Relaxed structures: AuCa on amorphous HfSiO4

The learned potential PET-MAD made the oxide and the electrode by melting and quenching. DFT then relaxed the atoms toward forces of 0.1 eV/Å.

A periodic stack of oxide and electrode (Au20Ca20Hf19O76Si19), relaxed in r2SCAN:
154
Lattice="10.5 0 0 0 10.5 0 0 0 25.6976" pbc="T T T"
O 0.7 0.489 0.316
O 7.526 7.157 0.342
Si 9.847 1.399 0.47
O 6.678 2.325 0.469
O 1.984 8.831 0.653
O 6.137 9.452 0.75
O 3.914 6.656 1.12
Hf 10.492 8.132 1.276
Si 7.225 8.414 1.309
Hf 6.003 0.774 1.621
O 5.971 5.02 1.575
O 0.504 6.235 1.556
O 8.669 9.148 1.551
O 4.022 0.743 1.676
O 3.438 4.135 1.941
O 9.254 1.491 1.956
Si 4.412 5.43 2.007
Hf 2.119 10.415 2.09
Hf 7.157 3.637 2.249
O 8.934 4.538 2.184
Si 10.053 5.579 2.702
O 0.343 9.58 2.723
O 6.795 7.875 2.796
Hf 3.527 2.411 2.86
O 5.605 2.453 2.887
O 9.256 7.018 3.032
O 7.098 0.405 3.262
Hf 9.109 0.015 3.387
O 3.156 9.214 3.358
O 4.518 5.836 3.573
O 1.968 1.183 3.81
Si 7.972 7.601 3.873
O 0.313 5.174 4.059
O 7.129 3.917 4.369
O 8.516 8.907 4.644
Si 2.913 8.663 4.832
O 9.667 1.108 4.922
O 7.456 6.524 4.933
O 3.997 1.928 4.958
O 1.509 7.848 4.98
Ca 6.259 1.695 5.091
Si 4.192 6.029 5.126
Si 2.645 1.091 5.296
O 4.067 7.636 5.383
Si 6.952 5.094 5.458
O 2.861 5.217 5.604
Hf 1.005 6.119 5.692
O 2.848 10.027 5.818
O 5.409 5.308 5.957
O 1.799 1.842 6.462
Hf 10.204 1.947 6.583
O 10.372 4.019 6.708
O 9.747 6.546 6.686
O 7.776 4.792 6.839
Ca 8.706 8.851 7.019
Si 9.325 5.115 7.349
Ca 3.069 3.731 7.522
Au 7.777 1.366 7.657
Au 1.998 6.919 8.315
Au 5.931 9.738 8.269
Ca 2.421 10.068 8.285
Au 5.272 2.111 8.575
Au 10.26 0.525 8.92
O 9.245 5.068 8.944
Ca 6.856 4.638 9.061
Au 7.315 7.79 9.753
Ca 10.325 3.469 10.192
Ca 10.174 6.975 10.214
Au 2.556 5.083 10.26
Ca 4.355 7.581 10.325
Au 4.377 0.119 10.518
Ca 7.58 0.46 10.558
Au 1.856 1.39 10.878
Ca 4.364 3.031 11.383
Au 10.427 9.899 11.505
Au 7.614 3.453 11.701
Au 1.885 7.946 12.025
Ca 7.051 6.33 12.481
Au 6.043 9.302 12.478
Au 9.706 4.936 12.958
Ca 2.191 5.284 13.379
Ca 3.284 10.316 13.375
Au 8.367 10.4 13.416
Ca 0.146 1.874 13.515
Au 4.407 7.331 13.501
Ca 10.289 8.062 14.11
Ca 6.693 2.276 14.208
Au 3.736 2.729 14.502
Au 2.48 7.852 15.462
Ca 6.589 9.193 15.477
Au 9.712 10.372 15.835
Au 1.918 0.981 15.863
Ca 4.888 5.854 15.985
O 6.545 7.307 16.65
Ca 4.134 2.145 17.468
Ca 1.192 9.303 17.734
Si 6.431 7.508 18.23
O 6.202 9.092 18.603
O 5.138 6.606 18.682
O 7.801 7.055 19.031
O 3.966 0.438 19.197
O 10.217 8.46 19.362
Hf 3.951 5.232 19.47
O 1.943 5.277 19.528
O 5.007 3.499 19.598
Si 9.134 7.356 19.852
O 9.901 5.989 20.203
Hf 5.596 10.085 20.185
O 1.659 10.194 20.153
Si 2.92 0.657 20.418
O 6.326 1.349 20.489
O 7.607 3.54 20.517
Si 0.7 5.063 20.528
O 9.468 0.762 20.611
O 0.177 3.495 20.605
Si 6.088 2.972 20.704
O 2.542 2.161 20.783
Hf 10.489 9.622 21.101
Hf 9.039 2.494 21.315
O 4.234 5.68 21.32
O 8.75 8.214 21.268
O 6.172 8.704 21.494
O 3.917 0.047 21.66
O 1.21 5.244 22.07
O 5.659 3.344 22.232
Si 7.451 8.243 22.343
Hf 1.615 2.907 22.393
O 0.956 8.435 22.464
O 7.886 1.574 22.962
O 7.525 6.784 23.001
O 10.124 3.059 23.078
O 10.099 10.484 23.072
Hf 4.186 5.144 23.197
Si 3.693 0.403 23.302
O 2.156 1.022 23.288
O 3.023 3.582 23.406
O 7.742 9.423 23.422
Si 8.615 0.259 23.663
Hf 0.87 6.773 23.651
O 4.93 1.2 23.921
Hf 6.344 2.626 24.111
O 3.407 9.54 24.136
O 2.695 6.127 24.162
O 5.13 6.862 24.193
O 7.982 4.087 24.336
Si 9.61 3.897 24.431
Hf 1.236 9.608 24.364
O 10.212 5.355 24.507
O 5.506 4.378 24.559
Hf 6.865 5.965 24.672
O 10.338 8.168 24.95
O 8.723 0.646 25.217
Hf 3.46 7.689 25.194
O 10.058 2.912 25.625

A periodic stack of oxide and electrode (Au20Ca20Hf19O76Si19), relaxed in r2SCAN:
154
Lattice="10.5 0 0 0 10.5 0 0 0 25.8669" pbc="T T T"
O 1.692 7.283 0.091
O 8.859 0.673 0.335
O 3.733 5.103 0.271
O 2.48 10.065 0.317
O 1.292 4.113 0.361
O 3.373 2.395 0.536
O 5.042 0.483 0.553
Si 2.8 3.919 0.815
O 7.288 8.598 0.981
Hf 1.103 8.973 1.129
Hf 5.44 9.073 1.076
Hf 8.451 7.074 1.413
O 9.757 2.811 1.578
Si 9.549 1.215 1.684
O 9.494 5.28 1.828
O 5.915 3.522 1.877
O 0.407 0.369 2.052
Hf 4.758 1.968 2.132
O 6.944 6.005 2.177
O 3.036 3.726 2.459
O 4.512 8.136 2.543
O 9.847 8.208 2.498
O 8.544 1.057 2.949
Si 6.49 4.634 2.92
O 5.947 0.294 3.015
O 2.127 9.079 3.121
Hf 9.741 4.005 3.349
O 3.373 1.064 3.544
O 1.008 4.997 3.606
Si 2.016 3.772 3.737
O 7.746 3.984 3.738
Si 3.497 8.388 3.727
Si 7.416 0.232 3.75
O 0.959 2.482 3.836
Hf 1.494 0.448 3.928
O 7.901 9.2 3.978
O 5.363 5.022 4.076
Si 9.454 8.649 4.055
O 3.073 7.075 4.583
O 10.317 9.885 4.654
O 4.208 9.412 4.844
Hf 5.027 1.191 4.924
O 3.007 3.77 5
O 9.54 7.333 4.974
O 7.045 1.014 5.136
Si 4.533 4.303 5.243
O 9.652 4.322 5.428
O 2.048 10.314 5.895
O 5.237 3.074 6.073
Ca 7.77 3.169 6.208
Si 3.036 6.702 6.172
Hf 10.121 5.991 6.306
Si 3.469 9.633 6.339
O 4.167 5.5 6.396
O 1.593 6.197 6.682
O 3.371 8.119 6.948
O 4.439 0.224 7.009
Ca 10.461 10.16 7.06
Ca 4.154 3.821 8.257
Au 0.809 2.344 8.49
Au 8.705 5.152 8.482
Au 9.118 7.908 8.499
Au 8.648 1.389 8.613
Ca 5.982 10.401 8.76
Au 6.83 3.432 9.505
Ca 1.074 6.676 9.655
Ca 2.3 0.527 10.245
Au 3.975 8.504 10.201
Au 2.191 3.593 10.581
Au 3.966 5.766 10.584
Ca 6.888 6.477 10.557
Ca 9.698 3.259 10.954
Au 7.183 1.192 11.194
Ca 9.226 9.435 11.391
Ca 4.955 3.112 11.841
Au 1.593 8.74 12.059
Au 9.78 6.126 12.159
Ca 5.228 9.736 12.59
Ca 2.264 5.467 13.05
Au 7.67 7.667 13.415
Au 8.89 1.383 13.502
Ca 1.385 0.65 14.079
Au 6.031 1.784 14.34
Ca 7.812 4.33 14.367
Au 4.662 4.232 14.55
Au 2.556 8.473 14.687
Ca 10.427 7.29 14.948
Ca 5.183 7.051 15.137
Ca 7.619 10.036 15.496
Au 4.446 10.266 15.585
Au 2.691 5.778 16.016
Au 7.823 6.975 16.281
Ca 4.462 2.458 16.927
Au 5.787 8.77 17.511
Ca 2.811 8.363 17.736
O 0.78 8.703 18.782
O 0.201 0.941 18.885
Ca 7.539 7.249 19.291
O 4.672 2.655 19.405
O 10.08 3.568 19.459
Si 0.192 9.983 19.58
O 7.643 4.772 19.723
O 9.736 6.314 19.719
Si 0.407 2.238 19.906
O 2.019 2.539 19.862
Si 9.231 4.805 20.123
O 9.207 9.384 20.059
Si 3.494 2.128 20.43
Hf 5.899 4.02 20.48
Hf 0.561 7.587 20.684
O 2.605 7.903 20.651
O 3.505 0.575 20.838
O 4.932 5.612 20.858
O 0.984 9.776 21.032
O 10.328 1.602 21.28
O 1.325 5.874 21.551
O 7.296 7.898 21.568
O 3.918 3.073 21.737
O 9.448 4.734 21.743
O 7.029 0.303 21.868
Hf 3.442 6.475 21.924
Hf 2.955 9.527 21.997
Hf 8.569 9.495 21.951
O 6.804 3.643 22.13
O 4.709 8.217 22.241
O 1.149 3.425 22.372
Si 0.42 4.824 22.446
O 9.996 7.979 22.452
Si 6.207 7.828 22.798
Hf 0.701 1.599 23.088
Si 6.352 0.207 23.333
Si 3.579 3.447 23.325
O 2.028 0.06 23.445
O 3.191 5.023 23.41
O 2.238 7.72 23.359
O 9.45 0.182 23.466
O 4.754 0.292 23.511
O 6.22 6.389 23.556
O 6.811 9.112 23.698
Hf 6.575 4.414 23.892
O 2.568 2.365 23.986
O 0.238 5.365 23.962
O 4.958 3.311 24.168
O 7.204 1.222 24.311
Hf 0.283 7.509 24.352
O 9.912 2.354 24.515
Si 8.798 1.126 24.657
Hf 3.378 6.69 24.956
Hf 3.479 0.808 25.074
O 8.003 4.075 25.116
O 9.296 6.542 25.544
O 4.646 8.066 25.473
O 10.335 9.015 25.512
Hf 9.849 4.455 25.824

A periodic stack of oxide and electrode (Au20Ca20Hf19O76Si19), relaxed in r2SCAN:
154
Lattice="10.5 0 0 0 10.5 0 0 0 25.4385" pbc="T T T"
O 5.336 9.922 0.034
Hf 1.013 2.818 0.136
O 9.648 2.231 0.242
O 5.72 3.317 0.214
O 3.139 5.942 0.454
Hf 9.862 6.513 0.525
O 0.885 7.851 0.625
Si 1.78 9.125 0.985
O 5.469 7.384 1.135
Si 4.864 8.884 1.193
O 7.68 10.385 1.209
O 8.473 7.545 1.362
O 3.287 8.625 1.433
O 7.62 3.174 1.715
O 1.634 2.997 1.982
Si 5.943 3.492 1.966
Hf 4.212 6.091 2.001
O 10.312 5.319 2.111
O 4.202 3.895 2.16
O 1.098 9.949 2.189
O 5.538 9.466 2.541
O 3.556 1.309 2.641
Si 3.028 2.81 2.726
O 6.2 5.056 2.679
Hf 7.673 8.77 2.669
O 5.907 2.216 2.987
Hf 8.062 1.684 3.211
O 9.935 1.112 3.366
O 9.419 9.081 3.526
Si 0.125 10.155 3.467
O 3.147 6.571 3.596
Si 10.181 5.357 3.699
Hf 5.004 0.494 3.759
O 6.818 7.329 3.85
Si 7.026 5.753 4.008
O 7.135 0.081 4.086
O 8.613 5.429 4.123
O 2.862 3.221 4.307
O 0.526 6.649 4.288
O 0.349 4.107 4.55
O 3.739 9.744 4.582
O 7.868 2.709 4.816
Si 2.058 6.69 4.787
O 1.056 10.03 4.806
Si 1.754 3.849 5.32
O 6.305 5.143 5.362
Si 2.444 9.575 5.494
O 5.218 1.399 5.716
O 2.332 5.359 5.743
O 2.352 7.937 5.794
Hf 6.423 3.156 6.077
Ca 6.947 10.297 6.481
O 1.764 2.885 6.62
O 2.731 10.438 6.844
Ca 4.46 5.927 6.863
Hf 3.583 1.869 7.036
O 4.62 3.634 7.062
Ca 8.177 5.868 7.885
Au 7.819 2.737 8.37
Au 6.132 8.175 8.503
Ca 0.34 2.742 8.697
Ca 3.351 9.444 8.893
Au 5.68 0.717 9.037
Ca 5.27 3.619 9.451
Au 2.917 1.966 9.754
Au 2.537 4.997 9.751
Ca 8.354 10.391 10.176
Au 0.917 10.438 10.322
Au 7.968 7.247 10.434
Ca 0.581 7.29 10.537
Ca 4.982 6.766 11.112
Ca 8.259 4.336 11.588
Au 10.035 1.991 11.745
Au 2.948 8.745 11.963
Ca 5.036 0.569 12.151
Au 5.299 3.996 12.418
Ca 1.779 3.972 12.571
Au 7.976 0.35 13.219
Ca 8.404 7.919 13.327
Ca 0.851 10.302 13.321
Au 1.059 7.194 13.472
Au 5.217 8.318 13.654
Au 9.63 5.324 14.239
Au 6.261 2.229 14.484
Ca 9.28 2.432 14.874
Au 3.874 3.678 14.857
Ca 6.231 5.545 14.908
Au 1.694 2.076 15.114
Au 9.482 9.835 15.531
Ca 6.454 9.863 15.952
Ca 1.826 5.594 16.14
Au 3.867 8.034 16.063
Au 8.266 7.307 16.165
Ca 1.815 10.116 16.945
O 1.646 6.048 18.426
O 0.597 8.859 18.539
Ca 4.869 7.01 18.77
O 5.97 10.241 18.818
O 3.204 0.718 18.922
Si 0.733 7.271 19.014
O 9.742 6.709 19.121
O 8.667 10.058 19.112
O 0.644 0.796 19.213
O 7.011 7.914 19.43
O 1.976 3.205 19.584
Si 10.245 9.932 19.558
Si 4.528 10.461 19.65
Si 2.011 1.595 19.724
Si 7.229 9.506 19.681
O 6.164 5.419 19.81
Hf 8.02 6.181 20.03
O 4.048 8.938 20.025
O 1.555 7.385 20.471
Hf 1.834 5.106 20.556
O 4.88 0.971 20.828
O 8.605 4.367 20.837
O 3.674 5.838 20.751
O 10.294 9.387 21.04
O 7.954 1.661 21.271
O 6.97 9.684 21.295
O 2.184 1.351 21.373
O 10.427 2.582 21.474
Si 8.84 2.94 21.585
Hf 5.503 5.133 21.705
O 0.223 5.691 21.731
O 8.726 7.324 21.665
Hf 3.489 8.071 21.839
O 6.055 3.268 22.097
Hf 6.201 1.333 22.236
Si 1.332 2.486 22.239
Hf 0.355 7.77 22.199
O 2.108 3.909 22.291
O 5.214 7.131 22.417
Hf 6.992 8.021 22.615
O 1.875 9.223 22.566
O 4.383 9.598 22.82
Hf 8.895 5.524 22.993
O 2.293 6.806 22.975
O 8.673 3.401 23.154
Hf 2.863 0.184 23.486
O 4.476 4.582 23.637
O 4.493 1.749 23.661
O 1.33 1.788 23.695
O 9.944 7.05 23.91
Hf 2.539 5.257 24.171
O 7.422 9.098 24.194
O 7.097 1.201 24.324
Si 4.498 3.161 24.481
O 0.754 4.639 24.883
O 8.519 5.068 25.012
Hf 8.037 3.08 25.123
O 3.026 3.254 25.125
O 2.144 10.189 25.235
Si 6.95 10.292 25.194

A periodic stack of oxide and electrode (Au20Ca20Hf19O76Si19), relaxed in r2SCAN:
154
Lattice="10.5 0 0 0 10.5 0 0 0 25.9985" pbc="T T T"
Hf 4.655 2.513 0.037
Si 5.675 7.37 0.039
O 9.168 2.841 0.057
O 2.73 10.345 0.114
O 4.902 5.987 0.179
Si 10.487 1.933 0.304
O 10.176 0.334 0.466
O 6.518 2.947 0.454
O 9.457 6.809 0.502
O 1.3 4.726 0.746
Si 7.956 3.353 1.021
Hf 0.736 6.579 1.245
O 8.058 4.86 1.49
O 6.374 7.708 1.521
O 8.883 8.916 1.518
O 3.615 2.212 1.641
O 1.095 8.894 1.622
Si 2.606 9.739 1.611
O 0.648 2.349 1.756
Si 10.176 9.827 1.755
O 3.858 8.817 1.961
Hf 2.481 3.673 2.2
O 2.621 6.122 2.279
Hf 8.192 6.705 2.306
O 8.233 2.298 2.354
O 6.38 0.146 2.669
O 2.429 0.244 2.889
O 10.167 0.137 3.128
O 10.143 6.477 3.074
Hf 5.468 8.836 3.133
Si 7.004 1.505 3.207
O 5.926 2.619 3.546
Hf 10.098 2.045 3.58
Si 3.353 6.1 3.746
O 0.676 3.86 3.839
O 3.72 4.475 3.849
O 7.314 5.766 3.834
O 7.483 8.35 3.824
O 4.548 7.139 4.077
Si 3.003 0.26 4.421
O 8.054 1.28 4.519
O 4.333 9.835 4.552
O 2.146 6.474 4.819
O 3.264 1.801 4.939
Hf 0.313 5.473 4.882
Hf 5.047 3.205 5.228
O 0.41 1.674 5.36
Si 7.458 5.673 5.42
Si 7.914 8.564 5.361
O 1.915 9.989 5.379
O 8.998 5.236 5.697
O 9.453 8.899 5.688
O 6.261 4.732 6.024
Ca 3.24 8.149 6.034
O 6.998 9.777 6.012
Si 7.469 0.873 6.06
O 7.372 7.202 6.169
O 6.204 1.843 6.261
Hf 1.944 2.855 6.37
Hf 0.19 10.347 6.43
O 1.019 4.583 6.596
O 3.75 3.668 6.702
O 8.784 0.907 6.995
Ca 5.067 4.774 8.178
Ca 6.929 8.127 8.419
Au 1.385 8.688 8.379
Au 1.397 1.433 8.536
Ca 1.276 5.531 8.762
Ca 9.073 1.729 9.119
Au 3.965 7.436 9.124
Ca 3.749 10.46 9.468
Au 3.197 3.123 9.919
Au 6.783 0.089 10.177
Au 6.443 6.027 10.62
Au 0.434 10.319 10.562
Au 8.758 8.417 10.919
Ca 6.169 2.853 11.366
Au 0.791 5.071 11.681
Au 9.288 3.134 11.855
Ca 3.733 5.359 11.911
Ca 5.82 8.558 12.043
Ca 1.934 2.035 12.348
Ca 1.2 8.127 12.403
Ca 8.906 0.302 12.837
Ca 8.407 5.978 12.948
Au 4.602 3.122 13.875
Au 7.398 2.673 14.095
Au 0.506 6.016 14.464
Au 0.944 0.121 14.551
Au 7.38 8.709 14.582
Ca 10.204 3.18 15.038
Au 2.9 4.816 15.216
Ca 5.606 0.613 15.414
Ca 4.95 7.002 15.452
Au 2.749 2.045 15.786
Au 8.896 0.504 15.875
Ca 10.118 8.207 16.134
Au 2.89 9.454 16.346
Au 2.41 6.674 17.169
Ca 1.003 0.787 17.798
Ca 3.131 3.94 18.177
O 10.213 8.09 18.592
Si 1.145 7.212 19.063
Ca 3.848 8.698 19.114
O 8.152 9.573 19.29
O 6.323 1.013 19.454
Si 9.669 9.21 19.647
O 4.396 2.837 19.693
O 0.173 10.465 19.759
O 1.796 3.305 20.034
O 0.515 5.998 20.001
O 1.893 8.25 20.163
Si 7.005 10.251 20.209
Si 5.773 2.282 20.334
O 5.846 9.077 20.378
O 2.68 0.434 20.597
O 6.942 3.373 20.558
O 9.916 8.592 21.157
Hf 3.12 2.216 21.288
Hf 1.166 4.697 21.338
O 3.18 4.934 21.515
Hf 1.301 9.805 21.476
O 4.694 7.187 21.565
O 7.523 0.143 21.662
O 5.148 1.8 21.788
Si 5.866 8.299 21.864
O 7.316 7.601 22.077
O 9.064 5.085 22.162
Hf 7.316 4.101 22.334
Si 4.261 5.811 22.348
Hf 9.265 7.102 22.347
O 1.428 2.996 22.562
O 0.327 0.561 22.736
O 5.603 5.021 22.718
O 0.934 6.399 22.737
O 5.35 9.421 22.934
O 2.771 1.005 23.254
O 2.229 8.727 23.257
Hf 6.707 0.694 23.437
O 7.424 2.553 23.437
Si 1.265 1.642 23.482
O 3.403 6.341 23.653
Si 1.957 7.177 23.744
O 9.652 7.994 23.983
Hf 3.775 9.903 24.437
O 7.757 10.176 24.698
O 5.069 0.924 24.753
O 3.734 3.682 24.753
O 0.924 2.071 24.995
O 6.987 7.315 25.077
O 1.736 6.967 25.352
O 4.683 8.492 25.43
Hf 8.486 8.503 25.457
Hf 3.155 5.235 25.774

A periodic stack of oxide and electrode (Au20Ca20Hf19O76Si19), relaxed in r2SCAN:
154
Lattice="10.5 0 0 0 10.5 0 0 0 26.0509" pbc="T T T"
O 3.77 0.298 0.026
O 9.952 7.236 0.072
O 9.763 2.455 0.315
Hf 8.345 5.61 0.288
O 1.188 9.568 0.419
O 6.917 4.261 0.643
O 4.107 8.031 0.726
Si 5.614 3.37 0.887
O 4.17 4.215 1.07
O 9.096 10.123 1.358
O 7.271 6.89 1.732
Hf 0.881 6.255 1.862
Hf 7.538 8.849 1.885
Hf 9.63 1.518 1.984
O 2.991 6.09 2.012
Si 1.434 9.61 2.024
O 9.371 5.346 2.159
O 5.628 2.595 2.293
Si 4.292 8.645 2.258
O 5.725 9.445 2.254
O 1.624 4.073 2.381
Si 3.175 4.508 2.403
O 2.975 9.564 2.472
O 0.847 0.529 2.642
O 0.575 8.325 2.581
O 7.881 1.574 2.795
Si 6.785 2.569 3.435
O 4.361 7.629 3.514
O 8.505 8.234 3.593
O 10.212 2.557 3.672
O 7.298 4.08 3.734
Hf 7.662 6.049 3.677
O 3.872 4.159 3.809
Hf 0.118 4.638 3.898
O 1.133 6.439 4.068
O 3.006 1.317 4.373
Hf 10.306 7.87 4.533
Hf 1.099 1.429 4.593
O 6.202 1.806 4.74
O 9.279 6.006 4.845
O 0.907 9.735 4.862
O 6.375 6.647 5.067
O 1.643 3.635 5.185
Si 3.216 4.147 5.34
Hf 4.606 7.285 5.424
Hf 4.545 1.169 5.49
O 4.285 9.487 5.558
O 3.508 5.661 5.856
O 3.995 3.025 6.268
O 0.383 0.911 6.549
Si 0.749 9.791 6.506
O 10.293 8.472 6.666
Si 3.781 9.513 7.143
O 2.152 9.502 7.272
O 4.324 0.522 7.502
O 4.352 8.086 7.636
Ca 9.649 1.907 8.287
Ca 4.287 2.595 8.577
Ca 10.24 7.808 9.11
Ca 4.001 7.454 9.934
Au 9.949 4.203 10.18
Ca 6.845 4.987 10.371
Ca 6.856 10.16 10.355
Au 9.806 10.397 10.443
Au 3.904 4.502 10.828
Ca 1.586 1.718 11.169
Au 5.689 2.199 11.225
Au 1.65 8.737 11.463
Au 6.501 7.661 12.079
Au 3.866 10.473 12.133
Ca 1.365 5.565 12.337
Au 8.845 5.756 12.274
Ca 8.683 2.52 12.402
Ca 9.433 8.612 12.932
Ca 4.076 2.868 13.67
Au 0.814 2.985 13.851
Ca 3.894 7.874 13.873
Ca 6.333 10.364 14.074
Ca 1.574 0.185 14.638
Ca 6.881 5.754 14.614
Au 1.094 7.588 14.808
Au 9.118 0.732 14.873
Au 6.87 2.763 15.005
Au 9.916 5.421 15.09
Au 3.888 5.261 15.339
Au 4.166 0.72 16.039
Au 2.251 3.026 16.288
Au 6.547 8.185 16.321
Au 2.689 8.803 16.76
Ca 9.405 8.776 16.757
Au 7.054 0.604 16.91
Ca 9.217 3.148 16.876
Ca 1.663 5.899 17.379
Ca 5.089 3.308 17.569
Au 4.562 6.811 17.674
O 8.874 7.4 18.57
Ca 5.022 9.626 18.586
O 8.48 4.543 18.682
Hf 7.122 6.178 18.743
O 10.273 9.538 18.974
O 5.842 4.716 19.284
O 1.691 1.459 19.68
O 9.411 2.326 19.745
O 3.568 3.406 19.676
Si 9.537 8.278 19.743
O 4.274 0.834 19.967
Hf 4.089 5.388 20.031
Hf 10.474 0.69 20.064
Si 9.031 3.884 20.061
O 2.087 5.862 20.079
Si 3.118 1.964 20.189
O 10.34 4.699 20.533
O 6.989 7.032 20.532
O 0.039 7.387 20.62
O 8.49 9.088 20.717
Si 0.754 5.964 20.989
O 5.875 9.371 21.158
O 7.951 3.968 21.261
Si 7.165 8.381 21.391
O 6.59 1.74 21.7
Hf 5.113 0.558 21.83
O 4.701 6.035 21.817
O 0.286 10.484 21.835
O 3.162 1.847 21.886
Si 7.16 3.113 22.375
O 0.896 5.956 22.598
O 3.216 4.24 22.707
O 5.871 3.91 22.92
Si 4.652 4.987 23.042
O 7.469 8.265 22.98
Si 2.554 2.834 23.106
O 0.958 2.854 23.196
Si 0.674 10 23.324
O 8.194 2.688 23.543
O 2.269 9.973 23.552
O 4.844 0.531 23.806
O 0.081 8.517 23.847
O 10.283 0.419 24.393
O 5.314 8.404 24.409
O 3.133 2.376 24.534
Hf 9.895 2.859 24.454
Hf 0.638 6.489 24.471
Si 6.878 8.019 24.491
O 4.582 5.473 24.562
O 2.488 7.449 24.731
O 9.68 4.849 24.861
Hf 3.57 9.185 24.919
O 7.265 6.535 24.953
Si 4.319 1.422 25.082
O 7.696 8.95 25.635
O 5.472 2.345 25.706
Hf 9.822 9.3 25.666
O 1.601 5.404 25.918
Hf 3.454 6.182 26.016

A periodic stack of oxide and electrode (Au20Ca20Hf19O76Si19), relaxed in r2SCAN:
154
Lattice="10.5 0 0 0 10.5 0 0 0 26.331" pbc="T T T"
O 5.562 3.404 0.017
Si 6.817 6.422 0.02
O 7.608 4.984 0.101
O 3.583 5.357 0.084
Si 7.178 3.414 0.25
Si 3.116 9.58 0.272
O 7.756 7.651 0.421
O 0.258 6.153 0.671
O 6.957 10.382 0.688
Si 4.004 6.723 0.881
O 4.326 10.384 0.931
O 5.596 6.526 1.097
Si 0.263 10.102 1.071
O 3.266 3.049 1.232
O 1.878 9.735 1.413
O 7.772 2.803 1.6
O 0.018 3.447 1.647
O 9.87 8.94 1.678
Si 5.69 0.028 1.766
O 0.205 0.885 2.08
Hf 7.949 8.773 2.05
O 3.309 6.938 2.292
Hf 0.212 5.182 2.414
O 5.623 1.395 2.592
Hf 9.295 2.382 2.784
Si 3.166 3.487 2.78
O 5.929 9.237 2.769
O 2.107 4.693 2.97
O 8.282 0.206 3.195
O 8.042 7.319 3.369
Hf 1.667 0.399 3.518
O 4.56 3.813 3.523
O 2.72 2.174 3.637
O 9.419 4.27 3.783
Hf 2.997 6.329 4.156
O 0.762 6.498 4.158
O 3.672 10.47 4.197
Hf 4.746 1.758 4.326
Si 7.752 0.684 4.636
O 0.187 1.582 4.565
O 7.943 2.323 4.592
O 4.951 6.675 4.618
O 0.972 9.577 4.687
Hf 4.919 8.822 4.814
Si 7.667 7.022 4.906
O 6.237 0.326 5.09
O 7.226 5.455 5.14
O 3.015 8.109 5.092
Si 0.062 6.492 5.604
O 6.792 8.21 5.574
O 3.177 5.051 5.699
O 8.776 0.178 5.844
Hf 8.691 3.935 5.756
O 9.091 7.172 5.757
Hf 5.216 4.905 5.87
O 5.12 2.885 5.961
Si 10.171 1.098 6.056
O 10.391 5.012 6.259
Hf 1.829 9.052 6.412
O 9.625 2.43 6.841
O 0.936 7.257 6.758
O 0.794 0.345 6.951
Ca 7.095 9.725 7.343
Ca 1.973 4.966 7.567
Au 4.115 9.941 7.637
Au 7.247 4.653 8.076
Ca 5.144 2.334 8.208
Ca 9.294 6.888 8.347
Au 4.623 5.24 8.729
Ca 1.574 0.546 9.14
Ca 9.052 2.609 9.138
Au 9.197 9.819 9.517
Ca 3.775 7.935 9.694
Au 0.84 8.057 10.043
Au 2.909 3.502 10.128
Au 6.895 0.874 10.284
Au 8.059 5.353 10.652
Au 0.825 2.232 11.431
Ca 0.799 5.275 11.548
Ca 7.38 8.54 11.478
Ca 4.252 1.229 11.78
Ca 5.138 5.212 11.968
Au 9.474 0.348 12.445
Au 4.04 8.586 12.594
Ca 8.274 3.048 12.669
Ca 1.048 8.816 12.834
Au 8.892 6.593 13.163
Au 6.808 0.506 13.316
Au 2.81 4.019 13.679
Au 6.108 7.471 14.032
Au 5.5 3.05 14.119
Au 10.469 4.527 14.383
Ca 0.942 1.687 14.468
Ca 8.641 9.121 15.073
Ca 3.281 6.678 15.196
Ca 4.652 10.219 15.249
Ca 7.537 5.359 15.472
Au 1.629 9.38 15.677
Au 6.174 8.033 16.784
Au 3.543 8.866 17.712
O 9.911 4.165 18.982
O 2.472 2.891 19.574
O 9.696 6.904 19.585
Ca 5.81 8.903 19.707
Si 9.184 5.342 19.806
O 0.423 1.209 19.97
O 7.612 5.223 20.057
Hf 0.65 3.215 20.247
Ca 2.019 9.894 20.431
O 8.487 0.374 20.733
O 6.884 2.447 20.976
Si 3.326 2.724 20.961
O 4.569 3.683 21.006
Si 10.36 6.965 21.102
Si 9.927 0.903 21.229
O 10.167 5.283 21.251
O 1.385 7.444 21.277
Hf 6.416 4.341 21.425
O 6.069 10.429 21.45
O 3.527 1.183 21.465
Si 7.242 1.028 21.574
O 9.819 2.486 21.771
O 2.055 3.366 21.923
O 9.403 7.837 22.044
O 0.143 10.387 22.208
O 5.353 5.762 22.436
Hf 4.403 10.174 22.639
O 6.948 7.799 22.801
O 2.459 9.594 22.764
O 7.678 4.211 22.964
Hf 2.432 7.546 23.045
O 7.831 1.263 23.119
Si 5.69 6.967 23.42
Si 8.464 7.961 23.373
O 4.39 7.971 23.481
Hf 8.952 3.02 23.684
Hf 1.696 3.583 23.891
O 1.872 5.73 23.864
O 0.643 1.879 24.054
O 8.529 9.38 24.148
Hf 0.931 10.336 24.143
O 5.655 10.431 24.25
O 0.955 8.109 24.312
O 8.927 6.779 24.36
O 10.336 4.324 24.464
O 3.295 3.249 24.942
O 6.082 6.515 24.912
Hf 7.355 0.265 24.96
Hf 0.183 6.302 25.071
O 2.609 10.288 25.27
O 7.83 2.434 25.378
O 10.396 10.421 25.888
Si 3.983 3.774 26.305
O 3.524 8.023 26.327
